Relaxed point defects in La3AuN (Pnma)

Each is one defect in a periodic cell, named by the atoms that it adds and removes. Nearby atoms may have rearranged, and its site needn't be the most stable one. Unless it was free, the lattice is the bulk crystal's, which may come from another functional.

One La vacancy (Au12La35N12), relaxed in r2SCAN+rVV10:
59
Lattice="7.2427 0 -6.95 0 -10.065 0 0 -20.1301 -20.8499" pbc="T T T"
La 5.703 -24.767 -25.78
La 5.696 -20.658 -25.804
Au 6.867 -17.476 -24.28
La 3.522 -22.649 -23.665
La 5.522 -19.59 -22.397
La 5.121 -25.663 -22.245
La 7.025 -22.625 -21.478
Au 3.334 -17.702 -20.921
N 0.044 -20.163 -20.843
N 7.183 -15.082 -20.845
N 7.153 -20.121 -20.666
Au 3.983 -22.62 -20.649
La 0.213 -27.715 -20.271
La 2.1 -24.695 -19.421
La 2.041 -20.614 -19.246
La 5.729 -20.629 -18.76
La 5.636 -14.668 -18.759
La 3.517 -17.731 -17.852
Au 0.276 -22.8 -17.55
N 3.747 -20.177 -17.417
N 3.562 -15.046 -17.334
Au 6.75 -17.593 -17.201
La 3.296 -22.506 -16.645
La 1.504 -15.515 -15.925
La 5.145 -15.49 -15.353
La 5.056 -19.557 -15.312
La 7.035 -12.541 -14.591
Au 3.296 -17.413 -13.969
N 7.19 -10.043 -13.935
Au 4.052 -12.633 -13.684
La 0.23 -17.635 -13.282
La 2.117 -10.465 -12.675
La 2.059 -14.622 -12.468
La 5.692 -10.558 -11.852
La 5.714 -14.618 -11.846
La 3.815 -7.561 -11.029
Au 0.438 -12.642 -10.63
N 3.599 -10.067 -10.451
N 3.635 -15.094 -10.403
Au 6.885 -7.649 -10.219
La 3.404 -12.563 -9.785
La 1.495 -9.577 -9.058
La 1.514 -15.579 -9.006
La 5.19 -9.623 -8.395
La 5.146 -5.508 -8.379
La 7.118 -2.541 -7.638
Au 3.193 -7.578 -7.18
N 0.019 -15.077 -6.956
Au 4.058 -12.579 -6.78
La 0.149 -7.536 -6.294
La 2.066 -10.532 -5.542
La 2.087 -4.526 -5.546
La 3.804 -7.58 -4.177
Au 0.464 -12.565 -3.681
N 3.673 -10.06 -3.524
N 3.622 -5.051 -3.479
La 1.539 -5.539 -2.098
La 1.707 -9.625 -1.967
N 0.026 -5.045 -0.051

One N vacancy (Au12La36N11), relaxed in r2SCAN+rVV10:
59
Lattice="7.2427 0 -6.95 0 -10.065 0 0 -20.1301 -20.8499" pbc="T T T"
La 5.72 -24.644 -25.704
La 5.667 -20.636 -25.612
Au 6.785 -17.638 -24.073
La 3.423 -22.672 -23.618
La 5.139 -25.656 -22.241
La 5.137 -19.651 -22.207
La 7.066 -22.65 -21.54
Au 3.148 -17.624 -21.064
Au 4.106 -22.627 -20.621
La 0.196 -27.54 -20.106
La 2.133 -24.639 -19.445
La 2.194 -20.629 -19.388
La 5.761 -20.607 -18.762
La 5.742 -14.621 -18.775
La 3.789 -17.593 -18.065
Au 0.488 -22.63 -17.592
N 3.616 -20.14 -17.396
N 3.629 -15.086 -17.384
Au 6.79 -17.602 -17.177
La 3.479 -22.651 -16.675
La 1.523 -19.654 -15.952
La 1.517 -15.575 -15.986
La 5.137 -19.631 -15.311
La 5.143 -15.581 -15.3
La 7.056 -12.581 -14.575
Au 3.174 -17.603 -14.122
N 0.01 -20.13 -13.89
N 0.005 -15.092 -13.91
N 7.238 -15.103 -13.89
N 7.232 -10.066 -13.91
Au 4.069 -12.592 -13.678
La 0.186 -17.614 -13.225
La 2.1 -14.614 -12.5
La 2.106 -10.564 -12.489
La 5.726 -14.62 -11.814
La 5.72 -10.541 -11.847
La 3.764 -7.545 -11.125
Au 0.452 -12.593 -10.623
N 3.614 -15.109 -10.416
N 3.627 -10.055 -10.404
Au 6.755 -7.565 -10.208
La 3.454 -12.602 -9.734
La 1.501 -15.574 -9.025
La 1.481 -9.588 -9.038
La 5.048 -9.566 -8.412
La 5.11 -5.556 -8.355
La 7.047 -2.655 -7.693
Au 3.137 -7.568 -7.179
Au 4.095 -12.571 -6.736
La 0.176 -7.545 -6.26
La 2.106 -10.544 -5.592
La 2.104 -4.539 -5.559
La 3.82 -7.523 -4.182
Au 0.457 -12.557 -3.727
N 3.621 -5.033 -3.475
N 3.621 0 -3.475
La 1.576 -9.559 -2.188
La 1.523 -5.551 -2.096
N 0 -5.033 0
